Relaxed structures: CaZnPb

The outermost plane of Zn on both faces of a (10-10) film of CaZnPb was replaced by Ga, In or Hg. The film has 18 atoms in its cell. They relaxed, at the in-plane lattice that an earlier step gave it.

A (10-10) film of CaZnPb, about 12 Å thick, relaxed in PBEsol:
18
Lattice="4.7052 0 0 0 7.5423 0 0 0 23.8662" pbc="T T F"
Pb 0 5.484 6.286
Zn 0 2.743 6.602
Ca 2.353 7.493 7.542
Ca 2.353 3.889 7.99
Pb 0 1.483 9.119
Zn 0 5.982 9.091
Zn 2.353 2.245 10.509
Pb 2.353 5.456 10.629
Ca 0 3.68 11.899
Ca 0 7.451 11.968
Pb 2.353 1.685 13.237
Zn 2.353 6.016 13.358
Pb 0 5.255 14.748
Zn 0 2.211 14.776
Ca 2.353 0.118 15.877
Ca 2.353 3.722 16.324
Zn 0 6.514 17.265
Pb 0 1.713 17.581

A (10-10) film of CaZnPb, about 12 Å thick, relaxed in r2SCAN:
18
Lattice="4.7052 0 0 0 7.5423 0 0 0 23.8662" pbc="T T F"
Pb 0 5.472 6.228
Zn 0 2.746 6.552
Ca 2.353 7.494 7.461
Ca 2.353 3.887 7.96
Pb 0 1.484 9.079
Zn 0 6.001 9.06
Zn 2.353 2.261 10.501
Pb 2.353 5.43 10.621
Ca 0 3.681 11.926
Ca 0 7.452 11.94
Pb 2.353 1.659 13.245
Zn 2.353 6.032 13.365
Zn 0 2.23 14.806
Pb 0 5.255 14.787
Ca 2.353 0.116 15.906
Ca 2.353 3.723 16.405
Zn 0 6.517 17.314
Pb 0 1.701 17.639

A (10-10) film of CaZnPb, about 12 Å thick, with Ga for the outermost Zn, relaxed in PBEsol:
18
Lattice="4.7052 0 0 0 7.5423 0 0 0 24.2965" pbc="T T F"
Pb 0 5.413 6.539
Ga 0 2.4 6.606
Ca 2.353 0.046 7.605
Ca 2.353 3.812 8.118
Zn 0 6.091 9.284
Pb 0 1.584 9.395
Zn 2.353 2.289 10.785
Pb 2.353 5.517 10.756
Ca 0 3.761 12.109
Ca 0 7.532 12.187
Pb 2.353 1.746 13.541
Zn 2.353 6.06 13.511
Pb 0 5.355 14.902
Zn 0 2.32 15.013
Ca 2.353 0.041 16.178
Ca 2.353 3.817 16.691
Ga 0 6.171 17.691
Pb 0 1.642 17.758

A (10-10) film of CaZnPb, about 12 Å thick, with Ga for the outermost Zn, relaxed in r2SCAN:
18
Lattice="4.7052 0 0 0 7.5423 0 0 0 24.2965" pbc="T T F"
Pb 0 5.399 6.491
Ga 0 2.419 6.572
Ca 2.353 0.058 7.486
Ca 2.353 3.813 8.091
Zn 0 6.111 9.256
Pb 0 1.569 9.364
Pb 2.353 5.497 10.749
Zn 2.353 2.294 10.772
Ca 0 3.754 12.12
Ca 0 7.525 12.176
Pb 2.353 1.726 13.547
Zn 2.353 6.065 13.524
Pb 0 5.34 14.933
Zn 0 2.339 15.04
Ca 2.353 0.042 16.205
Ca 2.353 3.829 16.811
Ga 0 6.19 17.725
Pb 0 1.628 17.805

A (10-10) film of CaZnPb, about 12 Å thick, with In for the outermost Zn, relaxed in PBEsol:
18
Lattice="4.7052 0 0 0 7.5423 0 0 0 24.2965" pbc="T T F"
In 0 2.259 6.339
Pb 0 5.542 6.508
Ca 2.353 0.019 7.779
Ca 2.353 3.841 8.079
Zn 0 6.06 9.297
Pb 0 1.628 9.401
Zn 2.353 2.322 10.773
Pb 2.353 5.487 10.774
Ca 0 3.756 12.14
Ca 0 7.528 12.157
Pb 2.353 1.716 13.522
Zn 2.353 6.093 13.524
Pb 0 5.399 14.895
Zn 0 2.289 15
Ca 2.353 0.07 16.217
Ca 2.353 3.79 16.518
Pb 0 1.771 17.789
In 0 6.03 17.958

A (10-10) film of CaZnPb, about 12 Å thick, with In for the outermost Zn, relaxed in r2SCAN:
18
Lattice="4.7052 0 0 0 7.5423 0 0 0 24.2965" pbc="T T F"
In 0 2.283 6.279
Pb 0 5.528 6.462
Ca 2.353 0.025 7.689
Ca 2.353 3.837 8.053
Zn 0 6.081 9.271
Pb 0 1.613 9.375
Zn 2.353 2.321 10.761
Pb 2.353 5.474 10.763
Ca 0 3.751 12.145
Ca 0 7.522 12.151
Pb 2.353 1.703 13.534
Zn 2.353 6.093 13.536
Pb 0 5.384 14.922
Zn 0 2.31 15.025
Ca 2.353 0.065 16.243
Ca 2.353 3.796 16.607
Pb 0 1.757 17.835
In 0 6.054 18.018

A (10-10) film of CaZnPb, about 12 Å thick, with Hg for the outermost Zn, relaxed in PBEsol:
18
Lattice="4.7052 0 0 0 7.5423 0 0 0 24.2965" pbc="T T F"
Hg 0 2.565 6.461
Pb 0 5.646 6.472
Ca 2.353 0.019 7.782
Ca 2.353 3.863 8.093
Zn 0 5.987 9.291
Pb 0 1.5 9.411
Zn 2.353 2.238 10.735
Pb 2.353 5.435 10.799
Ca 0 3.661 12.099
Ca 0 7.432 12.197
Pb 2.353 1.664 13.497
Zn 2.353 6.009 13.561
Pb 0 5.271 14.885
Zn 0 2.216 15.006
Ca 2.353 0.092 16.203
Ca 2.353 3.79 16.515
Pb 0 1.875 17.824
Hg 0 6.336 17.836

A (10-10) film of CaZnPb, about 12 Å thick, with Hg for the outermost Zn, relaxed in r2SCAN:
18
Lattice="4.7052 0 0 0 7.5423 0 0 0 24.2965" pbc="T T F"
Hg 0 2.522 6.229
Pb 0 5.688 6.42
Ca 2.353 0.002 7.799
Ca 2.353 3.84 8.016
Zn 0 5.99 9.264
Pb 0 1.56 9.367
Zn 2.353 2.255 10.741
Pb 2.353 5.387 10.774
Ca 0 7.441 12.144
Ca 0 3.67 12.153
Pb 2.353 1.616 13.522
Zn 2.353 6.026 13.556
Pb 0 5.331 14.929
Zn 0 2.219 15.032
Ca 2.353 0.069 16.281
Ca 2.353 3.773 16.497
Pb 0 1.916 17.877
Hg 0 6.293 18.067
